Relaxed structures: P-3m1 CaI2(0001) on P21/m In6S7(001)

4 cells of CaI2(0001) on 2 of In6S7(001), with [1-100] along [010]; the film is strained by +2.1% and +0.3% in the plane and −1.5% along its normal. The learned potential PET-MAD placed the film on the substrate, for up to three pairs of terminations. DFT then relaxed up to 6 Å on each side of the interface, with the rest of the substrate held and the rest of the film rigid, and the same atoms of each slab alone.

The interface (12 Ca, 24 I, 48 In and 56 S atoms), relaxed in r2SCAN+rVV10:
140
Lattice="7.7715 0 0 0 9.1297 0 0 0 67.2" pbc="T T F"
S 2.909 2.043 6.769
S 6.795 2.043 6.769
In 0.966 0.602 7.797
In 4.851 0.602 7.797
S 2.907 8.005 7.995
S 6.793 8.005 7.995
In 2.911 3.387 8.9
In 6.797 3.387 8.9
In 2.91 6.072 9.611
In 6.796 6.072 9.611
S 0.969 2.06 9.918
S 4.854 2.06 9.918
S 0.967 6.822 11.085
S 4.853 6.822 11.085
In 2.925 0.191 11.457
In 6.811 0.191 11.457
S 2.914 3.964 12.465
S 6.8 3.964 12.465
In 0.971 5.416 13.304
In 4.857 5.416 13.304
S 0.971 1.024 13.534
S 4.857 1.024 13.534
In 2.914 2.481 14.53
In 6.8 2.481 14.53
S 2.914 7.007 14.513
S 6.8 7.007 14.513
S 0.971 4.149 15.608
S 4.857 4.149 15.608
In 0.971 8.675 15.592
In 4.857 8.675 15.592
S 2.914 1.002 16.587
S 6.8 1.002 16.587
In 2.914 5.74 16.818
In 6.8 5.74 16.818
S 0.971 7.192 17.657
S 4.857 7.192 17.657
In 0.971 1.531 18.854
In 4.857 1.531 18.854
S 2.914 4.174 18.886
S 6.8 4.174 18.886
In 0.971 5.013 20.301
In 4.857 5.013 20.301
S 2.914 8.974 20.524
S 6.8 8.974 20.524
In 0.971 7.532 21.431
In 4.857 7.532 21.431
S 0.971 2.985 21.954
S 4.857 2.985 21.954
In 2.914 1.302 22.697
In 6.8 1.302 22.697
S 2.914 5.826 23.385
S 6.8 5.826 23.385
S 0.971 8.881 23.579
S 4.857 8.881 23.579
In 0.971 4.276 24.267
In 4.857 4.276 24.267
S 2.914 2.593 25.01
S 6.8 2.593 25.01
In 2.914 7.176 25.532
In 6.8 7.176 25.532
S 0.971 5.734 26.439
S 4.857 5.734 26.439
In 2.914 0.565 26.663
In 6.8 0.565 26.663
S 0.971 1.404 28.078
S 4.857 1.404 28.078
In 2.914 4.047 28.11
In 6.8 4.047 28.11
S 2.914 7.516 29.307
S 6.8 7.516 29.307
In 0.971 8.967 30.146
In 4.857 8.967 30.146
S 0.971 4.576 30.376
S 4.857 4.576 30.376
S 2.914 1.429 31.355
S 6.8 1.429 31.355
In 2.914 6.032 31.372
In 6.8 6.032 31.372
In 0.971 3.097 32.434
In 4.857 3.097 32.434
S 0.971 7.7 32.45
S 4.857 7.7 32.45
S 2.914 4.553 33.429
S 6.8 4.553 33.429
In 2.914 0.162 33.66
In 6.8 0.162 33.66
S 0.971 1.614 34.499
S 4.857 1.614 34.499
In 0.978 5.41 35.524
In 4.864 5.411 35.525
S 2.911 7.896 35.867
S 6.796 7.891 35.866
S 2.909 3.549 37.024
S 6.792 3.567 37.018
In 0.967 8.636 37.356
In 4.855 8.638 37.356
In 0.955 2.216 38.013
In 4.86 2.216 38.023
S 0.971 6.715 38.985
S 4.845 6.714 38.983
In 2.906 4.981 39.178
In 6.791 5 39.191
S 0.946 3.534 40.16
S 4.859 3.536 40.164
I 6.748 5.741 43.047
I 2.909 8.017 43.049
I 6.75 1.194 43.052
I 2.889 3.469 43.237
Ca 0.255 3.456 44.849
Ca 0.286 8.041 44.772
Ca 4.18 1.162 44.861
Ca 4.165 5.762 44.879
I 1.548 1.151 46.575
I 5.457 3.463 46.611
I 1.527 5.779 46.573
I 5.483 8.026 46.584
I 6.716 1.18 50.044
I 2.83 3.462 50.044
I 6.716 5.744 50.044
I 2.83 8.027 50.044
Ca 4.117 1.179 51.798
Ca 0.232 3.462 51.798
Ca 4.117 5.744 51.798
Ca 0.232 8.027 51.798
I 1.518 1.18 53.55
I 5.404 3.462 53.55
I 1.518 5.745 53.55
I 5.404 8.027 53.55
I 6.681 1.178 56.989
I 2.795 3.46 56.989
I 6.681 5.742 56.989
I 2.795 8.025 56.989
Ca 4.081 1.174 58.744
Ca 0.195 3.457 58.744
Ca 4.081 5.739 58.744
Ca 0.195 8.021 58.744
I 1.48 1.176 60.49
I 5.366 3.458 60.49
I 1.48 5.741 60.49
I 5.366 8.023 60.49

The strained slab of P-3m1 CaI2(0001) alone (12 Ca and 24 I atoms), relaxed in r2SCAN+rVV10:
36
Lattice="7.7715 0 0 0 9.1297 0 0 0 30.72" pbc="T T F"
I 6.748 1.181 6.696
I 2.861 3.462 6.703
I 6.745 5.743 6.695
I 2.866 8.027 6.698
Ca 4.15 1.179 8.446
Ca 0.262 3.461 8.446
Ca 4.147 5.742 8.45
Ca 0.263 8.025 8.439
I 1.546 1.179 10.192
I 5.432 3.462 10.197
I 1.542 5.746 10.194
I 5.432 8.027 10.19
I 6.6 1.178 13.579
I 2.714 3.46 13.579
I 6.6 5.743 13.579
I 2.714 8.025 13.579
Ca 4.002 1.178 15.333
Ca 0.116 3.46 15.333
Ca 4.002 5.743 15.333
Ca 0.116 8.025 15.333
I 1.402 1.178 17.085
I 5.288 3.461 17.085
I 1.402 5.743 17.085
I 5.288 8.025 17.085
I 6.565 1.176 20.523
I 2.68 3.458 20.523
I 6.565 5.741 20.523
I 2.68 8.023 20.523
Ca 3.965 1.172 22.279
Ca 0.079 3.455 22.279
Ca 3.965 5.737 22.279
Ca 0.079 8.02 22.279
I 1.365 1.174 24.025
I 5.25 3.457 24.025
I 1.365 5.739 24.025
I 5.25 8.021 24.025
